Relaxed crystal structures

Ba3HfO5 (I4/mcm), relaxed in r2SCAN:
{"group": "I4/mcm", "cell": {"a": 7.346, "c": 12.415}, "sites": [["Ba", "4a", 0, 0, 0.25], ["Ba", "8h", 0.1826, 0.6826, 0], ["Hf", "4b", 0, 0.5, 0.25], ["O", "4c", 0, 0, 0], ["O", "16l", 0.1478, 0.6478, 0.3454]]}

Ba3HfO5 (P4/ncc), relaxed in r2SCAN:
{"group": "P4/ncc", "origin": 2, "cell": {"a": 7.607, "c": 12.181}, "sites": [["Ba", "4c", 0.25, 0.25, -0.009], ["Ba", "8f", 0.0515, 0.9485, 0.25], ["Hf", "4b", 0.75, 0.25, 0], ["O", "4c", 0.25, 0.25, 0.2008], ["O", "16g", 0.0688, 0.6624, 0.0984]]}
